Relaxed structures from a DFT study of an O vacancy near the interface of HfO2/SiO2 on Si(110)

They can include metastable forms and reference structures, such as a clean host or a free molecule. Learned potentials proposed many of the starting structures, and made any amorphous part.

A periodic cell (H8Hf68O259Si244, charge +1, net moment 1 μB), relaxed in HSE06:
579
Lattice="10.8885 11.549 0 -10.8885 11.549 0 -0.6497 0.8591 35.8661" pbc="T T T"
Si 2.394 5.856 0.184
Si 2.399 17.401 0.191
Si -2.873 5.998 0.298
Si 1.165 7.906 0.327
Si -4.179 7.974 0.282
Si 6.711 7.973 0.273
Si -8.338 9.857 0.259
Si 2.538 9.856 0.253
Si 7.903 10.037 0.341
Si -2.871 17.546 0.295
Si 1.178 19.455 0.331
Si -2.986 10.035 0.352
Si -4.125 15.507 0.359
Si 6.764 15.509 0.366
Si -4.388 11.927 0.534
Si 6.501 11.929 0.53
Si -2.78 13.595 0.527
Si 8.109 13.596 0.528
Si -8.299 13.683 0.477
Si 2.589 13.684 0.481
Si 1.111 3.94 0.551
Si -9.649 11.769 0.571
Si 1.233 11.772 0.566
Si 1.111 15.489 0.557
Si 3.924 5.963 2.088
Si 3.927 17.511 2.095
Si -5.584 7.906 2.203
Si 5.303 7.907 2.191
Si -6.999 9.797 2.234
Si 3.884 9.797 2.226
Si -1.554 5.978 2.287
Si -0.174 7.917 2.292
Si -1.563 9.854 2.282
Si -5.539 15.616 2.277
Si 5.35 15.614 2.284
Si -1.552 17.528 2.285
Si -0.169 19.466 2.29
Si -1.56 21.403 2.271
Si -1.449 2.097 2.429
Si -5.709 11.754 2.41
Si 5.178 11.753 2.404
Si -1.452 13.647 2.43
Si -6.958 13.726 2.386
Si 3.93 13.725 2.389
Si -0.121 0.169 2.458
Si -0.194 4.056 2.456
Si -0.124 11.719 2.457
Si -0.196 15.605 2.459
Si 2.587 5.988 4.118
Si 2.588 17.537 4.122
Si -2.885 5.995 4.218
Si -4.273 7.893 4.18
Si 1.184 7.892 4.214
Si 6.614 7.894 4.167
Si -8.323 9.794 4.204
Si -2.899 9.81 4.223
Si 2.563 9.794 4.2
Si 7.991 9.809 4.21
Si 6.637 11.734 4.244
Si -4.232 15.623 4.229
Si 6.657 15.62 4.234
Si -2.885 17.546 4.215
Si 1.187 19.441 4.214
Si 1.205 4.09 4.314
Si -9.642 11.734 4.311
Si -4.251 11.736 4.252
Si 1.243 11.734 4.312
Si -8.35 13.708 4.273
Si -2.909 13.67 4.265
Si 2.537 13.706 4.277
Si 7.981 13.668 4.263
Si 1.205 15.639 4.316
Si -1.534 5.988 6.145
Si 3.91 5.981 6.096
Si -5.611 7.892 6.116
Si 5.275 7.893 6.1
Si -6.955 9.815 6.13
Si 3.93 9.815 6.127
Si 5.274 11.75 6.147
Si -5.608 15.615 6.135
Si 5.279 15.612 6.138
Si -1.533 17.539 6.142
Si 3.912 17.529 6.101
Si -1.534 21.361 6.141
Si -1.526 2.131 6.18
Si -0.171 4.069 6.224
Si -0.155 7.895 6.154
Si -1.535 9.811 6.156
Si -0.174 11.743 6.167
Si 10.716 11.744 6.162
Si -5.613 11.75 6.155
Si -6.957 13.688 6.159
Si -1.526 13.681 6.182
Si 3.928 13.686 6.165
Si -0.171 15.619 6.225
Si -0.153 19.445 6.151
Si -2.908 5.985 8.047
Si 6.604 7.893 8.031
Si -9.664 11.748 8.027
Si 1.219 11.746 8.036
Si -2.905 17.537 8.043
Si 1.204 4.055 8.144
Si 2.572 5.969 8.066
Si -4.283 7.892 8.052
Si 1.223 7.907 8.062
Si -8.308 9.827 8.062
Si -2.919 9.812 8.078
Si 2.576 9.826 8.062
Si 7.968 9.813 8.058
Si -4.26 11.757 8.073
Si 6.625 11.756 8.064
Si -8.32 13.686 8.074
Si -2.895 13.684 8.108
Si 2.565 13.683 8.082
Si 7.994 13.682 8.105
Si -4.257 15.606 8.06
Si 1.205 15.604 8.144
Si 6.629 15.602 8.064
Si 2.573 17.518 8.068
Si 1.226 19.457 8.059
Si -1.48 6.003 9.905
Si -0.198 11.732 9.877
Si -1.477 17.551 9.902
Si -0.194 23.283 9.862
Si -1.488 2.127 10.011
Si 3.906 5.939 10.032
Si -5.647 7.891 9.979
Si -0.146 7.923 9.969
Si 5.239 7.892 9.952
Si -6.981 9.832 10.024
Si -1.545 9.821 9.993
Si 3.899 9.83 10.026
Si -5.625 11.76 9.985
Si 5.253 11.757 9.971
Si -6.999 13.693 10.02
Si -1.49 13.676 10.014
Si 3.877 13.688 10.036
Si -5.588 15.585 10.001
Si 5.292 15.581 10.003
Si 3.906 17.487 10.036
Si -0.143 19.472 9.962
Si -1.539 21.371 9.963
Si -0.167 4.077 10.075
Si -0.167 15.625 10.072
Si -9.764 11.737 11.742
Si -2.812 6.013 11.79
Si -4.201 7.888 11.822
Si 6.7 7.888 11.774
Si 1.099 11.73 11.773
Si 6.655 11.773 11.84
Si -8.521 13.723 11.848
Si -4.036 15.58 11.794
Si 6.848 15.583 11.789
Si -2.807 17.556 11.789
Si 1.227 7.874 11.88
Si 8.026 9.835 11.918
Si -4.228 11.779 11.865
Si 2.356 13.716 11.877
Si 1.234 19.422 11.872
Si 2.534 5.949 11.988
Si -8.372 9.843 11.952
Si -2.874 9.83 11.956
Si 2.504 9.847 11.959
Si -2.785 13.615 11.977
Si 8.088 13.612 11.964
Si 2.534 17.494 11.989
Si 1.026 4.073 12.129
Si 1.023 15.623 12.127
Si -5.52 15.656 13.515
Si 5.371 15.664 13.514
Si -5.745 11.978 13.618
Si 5.145 11.98 13.597
Si -7.052 13.895 13.594
Si 3.843 13.898 13.612
Si -5.511 8.007 13.739
Si 5.38 8.019 13.67
Si -6.809 9.919 13.733
Si 4.079 9.922 13.726
Si -0.17 11.684 13.721
Si -0.14 23.278 13.679
Si -1.619 6.001 13.788
Si 4.071 6.015 13.789
Si -0.098 7.797 13.787
Si -1.619 17.555 13.794
Si 4.062 17.561 13.798
Si -0.094 19.347 13.773
Si -1.409 21.257 13.813
Si -1.46 9.667 13.883
Si -1.684 1.904 14.084
Si -0.477 3.994 14.128
Si -1.672 13.456 14.107
Si -0.449 15.557 14.142
O 1.202 11.798 14.685
O -9.676 11.9 14.662
H 5.876 12.21 14.844
H -2.61 6.198 14.884
H -5.042 12.194 14.885
H -2.608 17.764 14.888
O 6.336 8.372 14.962
O -4.612 8.305 15.091
O -7.602 14.346 15.117
O 0.814 7.851 15.188
O 3.328 14.333 15.156
O -5.257 15.516 15.184
O 5.658 15.534 15.182
O 0.808 19.377 15.184
O 3.509 5.489 15.281
O -2.187 9.253 15.324
O -7.139 9.713 15.344
O 3.512 17.027 15.293
O -2.155 20.927 15.254
O 3.821 9.692 15.351
O -2.671 13.031 15.38
O 8.248 13.035 15.392
O 0.259 15.824 15.643
O 0.15 4.237 15.665
Si -6.78 15.594 15.824
Si 4.142 15.599 15.839
Si 7.267 9.262 15.924
Si -3.65 9.197 16.029
O 6.843 10.818 16.147
O -4.023 10.774 16.16
Si -9.66 11.572 16.228
Si 1.249 11.526 16.259
O 0.401 21.738 16.362
O 0.397 10.168 16.49
Si 0.899 8.627 16.588
Si -3.258 12.138 16.619
Si 7.632 12.16 16.628
Si 0.882 20.208 16.553
Si -7.498 9.927 16.878
Si 3.434 9.893 16.88
O 2.699 11.337 16.928
O -8.225 11.376 16.931
O -10.401 12.732 17.01
O 0.568 12.745 17.009
Si -0.226 4.504 17.197
O 2.4 8.675 17.194
Si -0.099 16.108 17.177
O 2.36 20.26 17.213
O 7.205 8.512 17.339
O -1.567 5.422 17.393
O -6.836 15.478 17.414
O 4.128 15.519 17.436
O -1.461 16.975 17.356
O -3.75 8.518 17.498
O -4.337 12.945 17.539
O 6.577 13.024 17.538
O -2.041 11.699 17.598
O 8.801 11.679 17.645
O -0.064 7.974 17.683
O -0.104 19.623 17.664
O -0.548 3.167 18.042
O 0.978 5.236 17.988
O -0.406 14.769 18.025
O 1.091 16.857 17.988
O -6.39 9.936 18.051
O 4.526 9.91 18.076
Si 0.452 1.961 18.396
Si 0.586 13.566 18.367
O -3.825 17.479 18.624
Si -2.236 17.338 18.7
Si -2.283 5.841 18.762
O -8.981 13.905 18.999
O 2.034 13.958 18.972
Si -4.336 13.389 19.1
Si 6.554 13.408 19.114
O -1.96 7.418 19.189
Si -0.399 8.013 19.242
O -1.901 18.906 19.183
Hf -4.03 19.521 19.161
Si -0.406 19.584 19.224
O -3.625 14.805 19.252
O 7.296 14.813 19.348
Hf -7.231 15.266 19.316
Hf 3.708 15.3 19.336
Hf -4.018 8.363 19.428
Hf -1.564 11.238 19.426
Hf 9.136 11.164 19.493
O -0.107 1.04 19.647
Si 1.196 5.498 19.586
Si -6.566 9.539 19.628
Si 4.237 9.505 19.637
O 0.039 12.649 19.626
Si 1.271 17.134 19.595
O -6.165 7.927 19.663
O 4.775 7.929 19.663
O 2.778 5.532 19.8
O -5.852 13.588 19.753
O 5.05 13.646 19.766
O -0.348 9.468 19.938
O 7.726 9.667 19.858
O -2.853 9.812 19.947
O 2.859 17.145 19.851
O 0.523 6.927 19.994
O 7.308 12.234 19.986
O -3.458 12.304 19.984
O 0.622 18.588 19.96
O -0.498 21.011 19.982
O -1.914 5.055 20.125
O 2.76 9.843 20.135
O -1.903 16.559 20.078
O -7.958 9.977 20.242
O -5.211 10.003 20.421
O -5.891 16.385 20.448
O 0.532 4.32 20.476
O 0.57 15.99 20.484
O 5.087 16.391 20.483
O 5.259 10.153 20.707
Hf -3.919 16.148 20.665
Hf -3.867 4.546 20.83
O -4.089 6.775 20.854
O -4.195 18.298 20.996
Hf 1.682 13.048 21.065
Hf -9.301 13.056 21.076
O -7.882 14.503 21.113
O 3.051 14.536 21.135
Hf 4.49 6.661 21.405
Hf 4.46 18.229 21.367
O 9.033 11.286 21.545
O -1.6 11.381 21.467
Hf 6.932 10.772 21.591
Hf -3.695 11.066 21.711
O 3.236 12.058 21.799
O -7.777 12.075 21.88
Hf -0.796 16.331 21.933
Hf -0.775 4.629 21.957
O 3.084 7.975 22.004
O -10.189 11.216 22.006
O 0.809 11.225 22.023
Hf -6.317 13.64 21.973
Hf 4.616 13.658 21.997
O -4.541 14.642 21.994
O 3.076 19.547 22.02
O -1.287 7.543 22.097
Hf 2.534 10.017 22.149
O 6.42 14.625 22.11
O -1.341 18.932 22.102
Hf -0.798 9.505 22.219
Hf -8.42 10.034 22.204
Hf -0.909 20.961 22.231
O -2.772 5.112 22.548
O -3.042 9.31 22.536
O -2.869 16.571 22.498
O -5.33 11.93 22.554
O 5.7 12.017 22.645
O -3.089 20.734 22.556
O -1.481 2.865 22.718
O 0.979 2.204 22.823
O 3.399 5.586 22.779
Hf -3.092 7.206 22.775
O 1.036 13.719 22.793
O -1.374 14.564 22.812
O 3.427 17.154 22.785
Hf -3.175 18.664 22.808
O 0.517 5.563 22.985
O -5.234 7.42 23.007
O 0.993 8.823 22.992
O 0.571 17.129 22.991
O 0.932 20.338 22.957
O 5.6 7.389 23.097
Hf -0.754 12.492 23.178
Hf 10.145 12.407 23.251
O -2.828 12.545 23.267
Hf 1.802 6.986 23.444
Hf 1.806 18.553 23.464
Hf -3.333 14.537 23.649
O -7.121 14.445 23.719
O 3.771 14.453 23.719
O -7.085 9.997 23.77
O 3.819 10.014 23.764
Hf 7.581 14.399 23.815
O -1.134 10.579 23.878
O 8.247 12.491 23.942
O -1.104 22.013 23.891
O -4.9 16.21 24.42
O 5.981 16.219 24.46
Hf -6.868 16.388 24.516
Hf 4.015 16.394 24.524
Hf -5.964 8.461 24.591
Hf 4.905 8.479 24.637
O -4.559 10.088 24.631
O 6.302 10.109 24.636
Hf -5.888 11.648 24.564
Hf 4.973 11.657 24.588
O -2.569 6.816 24.737
O -4.766 13.363 24.736
Hf -8.953 13.829 24.736
Hf 1.907 13.855 24.727
O -2.543 18.243 24.737
O 3.344 7.11 24.822
O 6.054 13.402 24.839
O 3.377 18.667 24.823
O -10.649 12.658 25.001
O 0.164 12.757 24.977
O -7.715 12.312 25.249
O 3.128 12.332 25.236
O 2.106 4.259 25.258
O 2.093 15.829 25.262
O 0.712 6.758 25.356
Hf 8.289 10.534 25.439
O 0.709 18.358 25.363
Hf -2.593 10.357 25.463
O -2.932 15.041 25.594
O -2.933 3.512 25.674
Hf -3.741 5.445 26.003
O -5.024 7.073 25.979
O -1.067 9.173 25.995
Hf -3.725 16.963 26.003
O -5.014 18.612 25.988
O -1.21 20.724 26.006
Hf -1.049 7.281 26.108
Hf -1.084 18.853 26.114
O -2.039 11.995 26.293
O 8.944 12.006 26.491
O 3.917 5.393 26.638
O -6.347 9.228 26.566
O 4.509 9.209 26.594
O -5.574 11.787 26.619
O 5.218 11.787 26.642
Hf -4.41 13.854 26.696
O 3.88 16.962 26.653
Hf 1.783 5.644 26.808
Hf 6.418 13.901 26.779
Hf 1.74 17.214 26.813
O -9.258 13.586 26.879
O 1.588 13.585 26.865
Hf -0.12 12.065 26.982
O -3.472 9.738 27.14
O 7.352 9.882 27.102
Hf -10.947 12.06 27.062
O -6.446 14.085 27.178
O 4.4 14.106 27.236
O -2.273 6.089 27.29
O 1.708 10.839 27.338
O -2.304 17.665 27.316
Hf -6.445 7.341 27.441
O -9.13 10.817 27.377
Hf -7.607 12.335 27.404
Hf 3.228 12.338 27.407
O -4.63 15.785 27.38
O 6.217 15.84 27.404
Hf 4.465 7.316 27.459
O 0.175 4.657 27.576
O 2.449 7.523 27.6
O 0.131 16.208 27.562
O 2.442 19.09 27.595
Hf -5.154 10.186 27.912
Hf 5.694 10.2 27.932
O -0.127 7.399 27.981
O -0.117 18.939 27.977
Hf 1.103 9.031 28.246
Hf 1.116 20.579 28.279
O -0.514 10.464 28.449
O -0.475 13.308 28.391
Hf -6.447 15.703 28.414
Hf 4.382 15.75 28.435
O -0.388 1.753 28.49
O 2.5 4.525 28.464
O 6.841 13.142 28.51
O -4.009 13.176 28.477
O 2.438 16.078 28.468
O -0.479 22.003 28.494
Hf 1.066 3.038 28.717
Hf 1.007 14.574 28.686
O -5.585 8.51 28.929
O 5.338 8.485 28.93
Hf -1.108 5.655 28.983
O -6.566 11.42 28.995
O 4.259 11.425 29.011
Hf -1.129 17.211 28.986
O -5.954 17.586 29.014
O 4.884 17.627 29.021
O -8.227 13.355 29.251
O 2.593 13.357 29.257
O -2.624 4.597 29.711
O -2.838 11.279 29.654
O 8.06 11.276 29.701
O -2.647 16.167 29.734
Si -1.363 10.649 29.828
Si -3.554 12.703 29.941
Si -1.355 22.189 29.859
O 1.729 8.952 30.049
Si 7.312 12.682 29.976
O 0.211 4.347 30.132
O 0.177 15.868 30.124
O 1.751 20.495 30.076
O -6.197 14.824 30.317
O 4.659 14.841 30.321
O -1.613 9.184 30.362
O -1.624 20.716 30.358
O -1.183 6.739 30.629
Hf -5.54 7.233 30.636
Hf 5.364 7.204 30.632
Hf -6.767 12.668 30.587
Hf 4.082 12.685 30.586
O -2.536 13.737 30.618
O 8.326 13.728 30.637
O -1.166 18.283 30.642
O -0.463 11.519 30.839
O 6.009 12.442 30.888
O -4.842 12.455 30.873
O -0.447 23.036 30.883
O -3.674 7.602 30.992
O -3.666 19.126 31.022
Si -2.718 3.732 31.064
Si -2.716 15.281 31.074
Si -2.109 7.915 31.202
Si -2.102 19.453 31.215
O 3.976 8.367 31.346
O -6.899 8.4 31.394
Si 2.385 8.475 31.472
Si 2.395 20.035 31.506
O 0.432 2.32 31.624
O 0.426 13.862 31.647
Si 0.055 3.9 31.704
Si 0.05 15.443 31.705
Si -5.692 15.576 31.72
Si 5.186 15.594 31.717
O -6.042 17.124 31.696
O 4.84 17.144 31.692
O 1.773 7.04 31.9
O -4.097 15.424 31.884
O 6.784 15.45 31.86
O 1.795 18.593 31.92
O -1.499 4.08 32.094
O -7.571 11.759 32.123
O 3.285 11.781 32.124
Si -0.227 12.445 32.127
Si -11.095 12.454 32.137
O -1.5 15.629 32.108
O 2.002 9.51 32.635
O 1.104 16.212 32.65
O 1.099 4.661 32.664
O 1.984 21.071 32.658
O -1.921 8.31 32.756
O -6.461 14.647 32.824
O 4.428 14.666 32.828
O -1.903 19.864 32.763
O -1.609 12.648 32.934
O 9.301 12.666 32.94
Si -8.594 11.028 33.144
Si 2.275 11.018 33.132
O -9.998 11.813 33.112
O 0.852 11.766 33.095
Si 1.277 6.201 33.18
Si 1.286 17.744 33.187
O -0.196 6.615 33.662
O -0.185 18.161 33.67
Si -1.321 7.671 34.09
Si -1.308 19.22 34.096
O 2.259 6.424 34.468
Si -1.921 12.694 34.513
Si 8.97 12.698 34.515
Si -6.528 14.609 34.457
Si 4.36 14.617 34.459
O 2.267 17.956 34.478
O -8.135 10.928 34.704
O 2.732 10.923 34.693
O -2.476 6.885 34.896
H 5.163 8.801 34.946
O -2.706 11.329 34.915
O 8.175 11.334 34.899
O -2.735 14.035 34.935
O 8.158 14.04 34.936
O -8.069 14.622 34.939
O 2.82 14.625 34.943
O -2.467 18.435 34.898
H -5.733 8.801 34.959
O -0.633 8.822 34.995
O -5.848 13.242 35.012
O 5.042 13.248 35.007
O -5.762 15.957 34.952
O 5.125 15.963 34.96
O -0.622 20.372 35
O -0.503 1.235 35.243
O -0.497 12.797 35.228
H -0.485 4.624 35.281
H -0.482 16.176 35.284
